Relaxed structures: Im-3m K(110) on P42/mnm TiO2(110)

6 cells of K(110) on 6 of TiO2(110), with [1-1-1] along [001]; the film is strained by −0.1% and −3.4% in the plane and +0.6% along its normal. The learned potential PET-MAD placed the film on the substrate, for up to three pairs of terminations. DFT then relaxed up to 6 Å on each side of the interface, with the rest of the substrate held and the rest of the film rigid, and the same atoms of each slab alone.

The interface (K24O144Ti72), relaxed in r2SCAN+rVV10:
240
Lattice="8.8722 0 0 0 12.9754 0 0 0 46.08" pbc="T T F"
O 0.01 6.484 7.089
O 2.967 6.484 7.089
O 5.925 6.484 7.089
O 0.01 12.972 7.089
O 2.967 12.972 7.089
O 5.925 12.972 7.089
Ti 1.497 0.003 8.151
Ti 4.454 0.003 8.151
Ti 7.412 0.003 8.151
O 1.484 2.026 8.217
O 4.441 2.026 8.217
O 7.398 2.026 8.217
O 1.485 4.46 8.223
O 4.442 4.46 8.223
O 7.4 4.46 8.223
Ti 1.497 6.491 8.151
Ti 4.454 6.491 8.151
Ti 7.412 6.491 8.151
O 1.484 8.514 8.217
O 4.441 8.514 8.217
O 7.398 8.514 8.217
O 1.485 10.948 8.223
O 4.442 10.948 8.223
O 7.4 10.948 8.223
Ti 0.004 3.245 8.545
Ti 2.961 3.245 8.545
Ti 5.918 3.245 8.545
Ti 0.004 9.732 8.545
Ti 2.961 9.732 8.545
Ti 5.918 9.732 8.545
O 0 0.003 9.628
O 2.957 0.003 9.628
O 5.915 0.003 9.628
O 0 6.491 9.628
O 2.957 6.491 9.628
O 5.915 6.491 9.628
O 0 3.242 10.342
O 2.957 3.242 10.342
O 5.915 3.242 10.342
O 0 9.73 10.342
O 2.957 9.73 10.342
O 5.915 9.73 10.342
Ti 0.012 -0.001 11.479
Ti 2.969 -0.001 11.479
Ti 5.927 -0.001 11.479
Ti 0.012 6.487 11.479
Ti 2.969 6.487 11.479
Ti 5.927 6.487 11.479
O 1.478 1.298 11.589
O 4.436 1.298 11.589
O 7.393 1.298 11.589
O 1.478 5.187 11.588
O 4.435 5.187 11.588
O 7.393 5.187 11.588
O 1.478 7.786 11.589
O 4.436 7.786 11.589
O 7.393 7.786 11.589
O 1.478 11.675 11.588
O 4.435 11.675 11.588
O 7.393 11.675 11.588
Ti 1.478 3.243 11.7
Ti 4.436 3.243 11.7
Ti 7.393 3.243 11.7
Ti 1.478 9.731 11.7
Ti 4.436 9.731 11.7
Ti 7.393 9.731 11.7
O 0 3.244 12.876
O 2.957 3.244 12.876
O 5.915 3.244 12.876
O 0 9.732 12.876
O 2.957 9.732 12.876
O 5.915 9.732 12.876
O 0 0 13.58
O 2.957 0 13.58
O 5.915 0 13.58
O 0 6.488 13.58
O 2.957 6.488 13.58
O 5.915 6.488 13.58
Ti 1.479 0 14.85
Ti 4.436 0 14.85
Ti 7.394 0 14.85
O 1.479 1.974 14.85
O 4.436 1.974 14.85
O 7.394 1.974 14.85
Ti 0 3.244 14.85
Ti 2.957 3.244 14.85
Ti 5.915 3.244 14.85
O 1.479 4.514 14.85
O 4.436 4.514 14.85
O 7.394 4.514 14.85
Ti 1.479 6.488 14.85
Ti 4.436 6.488 14.85
Ti 7.394 6.488 14.85
O 1.479 8.462 14.85
O 4.436 8.462 14.85
O 7.394 8.462 14.85
Ti 0 9.732 14.85
Ti 2.957 9.732 14.85
Ti 5.915 9.732 14.85
O 1.479 11.001 14.85
O 4.436 11.001 14.85
O 7.394 11.001 14.85
O 0 0 16.12
O 2.957 0 16.12
O 5.915 0 16.12
O 0 6.488 16.12
O 2.957 6.488 16.12
O 5.915 6.488 16.12
O 0 3.244 16.824
O 2.957 3.244 16.824
O 5.915 3.244 16.824
O 0 9.732 16.824
O 2.957 9.732 16.824
O 5.915 9.732 16.824
Ti 0 0 18.094
Ti 2.957 0 18.094
Ti 5.915 0 18.094
O 1.479 1.27 18.094
O 4.436 1.27 18.094
O 7.394 1.27 18.094
Ti 1.479 3.244 18.094
Ti 4.436 3.244 18.094
Ti 7.394 3.244 18.094
O 1.479 5.218 18.094
O 4.436 5.218 18.094
O 7.394 5.218 18.094
Ti 0 6.488 18.094
Ti 2.957 6.488 18.094
Ti 5.915 6.488 18.094
O 1.479 7.758 18.094
O 4.436 7.758 18.094
O 7.394 7.758 18.094
Ti 1.479 9.732 18.094
Ti 4.436 9.732 18.094
Ti 7.394 9.732 18.094
O 1.479 11.705 18.094
O 4.436 11.705 18.094
O 7.394 11.705 18.094
O 0 3.244 19.363
O 2.957 3.244 19.363
O 5.915 3.244 19.363
O 0 9.732 19.363
O 2.957 9.732 19.363
O 5.915 9.732 19.363
O 0 0 20.067
O 2.957 0 20.067
O 5.915 0 20.067
O 0 6.488 20.067
O 2.957 6.488 20.067
O 5.915 6.488 20.067
Ti 1.474 0.003 21.245
Ti 4.44 0.001 21.243
Ti 1.484 6.501 21.248
Ti 7.39 6.499 21.244
Ti 7.395 0.008 21.261
Ti 4.436 6.495 21.264
O 1.473 1.962 21.365
O 4.433 1.96 21.366
O 7.391 1.961 21.368
Ti 2.954 3.244 21.386
Ti 5.913 3.247 21.361
Ti 0.002 3.255 21.38
O 1.477 4.525 21.368
O 4.432 4.523 21.373
O 7.388 4.526 21.367
O 1.486 8.441 21.358
O 4.434 8.441 21.362
O 7.395 8.442 21.36
Ti 2.96 9.735 21.364
Ti 5.918 9.736 21.409
Ti 8.871 9.738 21.395
O 1.483 11.02 21.36
O 4.435 11.019 21.361
O 7.397 11.021 21.369
O 0.006 0.021 22.64
O 2.956 0.01 22.616
O 5.91 0.014 22.636
O 0.001 6.479 22.618
O 2.956 6.468 22.646
O 5.915 6.475 22.64
O 0.021 9.724 23.334
O 2.964 9.728 23.346
O 5.913 9.724 23.338
O 2.937 3.228 23.389
O 5.905 3.235 23.377
O 8.861 3.253 23.381
Ti 0.004 0.007 24.425
Ti 0.003 6.534 24.392
Ti 2.962 6.469 24.433
Ti 5.919 6.496 24.425
Ti 2.96 12.927 24.389
Ti 5.92 12.958 24.419
Ti 4.54 3.195 24.717
Ti 7.488 3.284 24.716
Ti 1.464 9.725 24.688
Ti 4.398 9.727 24.705
Ti 1.577 3.238 24.765
O 1.486 7.708 24.808
O 4.438 7.697 24.836
O 7.394 7.715 24.791
Ti 7.371 9.74 24.756
O 1.48 11.745 24.804
O 4.435 11.74 24.787
O 7.402 11.756 24.794
O 1.514 1.207 24.902
O 4.417 1.201 24.893
O 7.39 1.218 24.865
O 1.456 5.272 24.897
O 4.452 5.255 24.869
O 7.423 5.276 24.889
O 5.92 3.232 25.947
O 0.003 9.727 25.864
O 2.958 9.724 25.923
O 5.907 9.742 25.869
O 8.868 3.184 25.955
O 2.973 3.292 25.967
K 2.755 1.242 27.443
K 0.326 5.194 27.449
K 7.284 1.595 27.521
K 4.566 4.828 27.541
K 4.798 9.314 28.005
K 1.137 9.794 28.03
K 6.968 7.032 31.397
K 7.656 11.579 31.448
K 0.672 2.791 31.528
K 2.506 7.013 31.518
K 5.095 2.794 31.589
K 3.259 11.609 31.647
K 2.099 0.636 35.237
K 6.535 0.636 35.237
K 3.578 4.961 35.237
K 8.014 4.961 35.237
K 0.62 9.287 35.237
K 5.056 9.287 35.237
K 0.622 2.797 39.003
K 5.058 2.797 39.003
K 2.1 7.123 39.003
K 6.537 7.123 39.003
K 3.579 11.448 39.003
K 8.015 11.448 39.003

The strained slab of Im-3m K(110) alone (K24), relaxed in r2SCAN+rVV10:
24
Lattice="8.8722 0 0 0 12.9754 0 0 0 25.6" pbc="T T F"
K 2.336 0.811 7.177
K 6.767 0.828 7.179
K 3.931 5.103 7.195
K 8.368 5.123 7.189
K 5.365 9.427 7.184
K 0.929 9.469 7.186
K 0.585 2.774 10.939
K 5.029 2.771 10.942
K 2.06 7.103 10.932
K 6.498 7.098 10.931
K 3.554 11.423 10.925
K 7.984 11.424 10.934
K 2.067 0.625 14.657
K 6.503 0.625 14.657
K 3.546 4.951 14.657
K 7.982 4.951 14.657
K 0.589 9.276 14.657
K 5.025 9.276 14.657
K 0.59 2.787 18.423
K 5.026 2.787 18.423
K 2.068 7.112 18.423
K 6.505 7.112 18.423
K 3.547 11.437 18.423
K 7.983 11.437 18.423
